Relaxed surfaces of NbBO4 (I41/amd)

Miller indices refer to the conventional cell with roughly a = 6.2 Å, c = 5.5 Å. A slab's termination, or an adsorbate's site, needn't be the most stable one. Unless it was free, the lattice is the bulk crystal's, which may come from another functional.

A (100) slab (8 B, 8 Nb and 32 O atoms), relaxed in r2SCAN+rVV10:
48
Lattice="5.4746 0 0 0 6.2234 0 0 0 26.3366" pbc="T T F"
O 0.403 1.556 7.424
O 5.072 4.668 7.424
O 3.794 0.473 8.355
B 4.807 1.556 8.389
O 3.794 2.639 8.355
O 1.681 3.585 8.355
B 0.667 4.668 8.389
O 1.681 5.75 8.355
Nb 1.975 1.556 8.532
Nb 3.5 4.668 8.532
O 0.213 1.556 9.638
O 5.262 4.668 9.638
O 2.443 1.556 10.492
O 3.032 4.668 10.492
O 4.368 0.442 11.617
Nb 0.671 1.556 11.615
B 3.418 1.556 11.615
O 4.368 2.669 11.617
O 1.106 3.554 11.617
B 2.057 4.668 11.615
Nb 4.804 4.668 11.615
O 1.106 5.781 11.617
O 2.465 1.556 12.718
O 3.01 4.668 12.718
O 0.273 1.556 13.619
O 5.202 4.668 13.619
O 3.844 0.442 14.719
Nb 2.066 1.556 14.722
B 4.794 1.556 14.722
O 3.844 2.669 14.719
O 1.631 3.554 14.719
B 0.68 4.668 14.722
Nb 3.408 4.668 14.722
O 1.631 5.781 14.719
O 0.295 1.556 15.844
O 5.18 4.668 15.844
O 2.525 1.556 16.698
O 2.95 4.668 16.698
Nb 0.763 1.556 17.805
Nb 4.712 4.668 17.805
B 3.405 1.556 17.948
B 2.07 4.668 17.948
O 4.418 0.473 17.981
O 4.418 2.639 17.981
O 1.057 3.585 17.981
O 1.057 5.75 17.981
O 2.334 1.556 18.912
O 3.14 4.668 18.912

A (100) slab (12 B, 12 Nb and 48 O atoms), relaxed in r2SCAN+rVV10 with the first 24 atoms held:
72
Lattice="5.4746 0 0 0 6.2234 0 0 0 32.56" pbc="T T F"
O 0.272 1.556 13.613
O 5.202 4.668 13.613
O 3.834 0.445 14.724
Nb 2.053 1.556 14.724
B 4.79 1.556 14.724
O 3.834 2.667 14.724
O 1.641 3.557 14.724
B 0.684 4.668 14.724
Nb 3.422 4.668 14.724
O 1.641 5.778 14.724
O 0.272 1.556 15.835
O 5.202 4.668 15.835
O 2.465 1.556 16.725
O 3.009 4.668 16.725
O 4.378 0.445 17.836
Nb 0.684 1.556 17.836
B 3.422 1.556 17.836
O 4.378 2.667 17.836
O 1.096 3.557 17.836
B 2.053 4.668 17.836
Nb 4.79 4.668 17.836
O 1.096 5.778 17.836
O 2.465 1.556 18.947
O 3.009 4.668 18.947
O 0.403 1.556 7.424
O 5.071 4.668 7.424
O 3.794 0.473 8.355
B 4.808 1.556 8.388
O 3.794 2.639 8.355
O 1.681 3.585 8.355
B 0.667 4.668 8.388
O 1.681 5.75 8.355
Nb 1.975 1.556 8.531
Nb 3.499 4.668 8.531
O 0.212 1.556 9.637
O 5.263 4.668 9.637
O 2.443 1.556 10.493
O 3.032 4.668 10.493
O 4.368 0.442 11.618
Nb 0.671 1.556 11.613
B 3.417 1.556 11.617
O 4.368 2.669 11.618
O 1.107 3.554 11.618
B 2.058 4.668 11.617
Nb 4.804 4.668 11.613
O 1.107 5.781 11.618
O 2.462 1.556 12.72
O 3.013 4.668 12.72
O 0.275 1.556 19.84
O 5.199 4.668 19.84
O 3.844 0.442 20.942
Nb 2.066 1.556 20.947
B 4.795 1.556 20.943
O 3.844 2.669 20.942
O 1.63 3.554 20.942
B 0.679 4.668 20.943
Nb 3.408 4.668 20.947
O 1.63 5.781 20.942
O 0.295 1.556 22.067
O 5.18 4.668 22.067
O 2.525 1.556 22.923
O 2.949 4.668 22.923
Nb 0.762 1.556 24.029
Nb 4.712 4.668 24.029
O 4.418 0.473 24.205
B 3.404 1.556 24.172
O 4.418 2.639 24.205
O 1.057 3.585 24.205
B 2.07 4.668 24.172
O 1.057 5.75 24.205
O 2.334 1.556 25.136
O 3.141 4.668 25.136
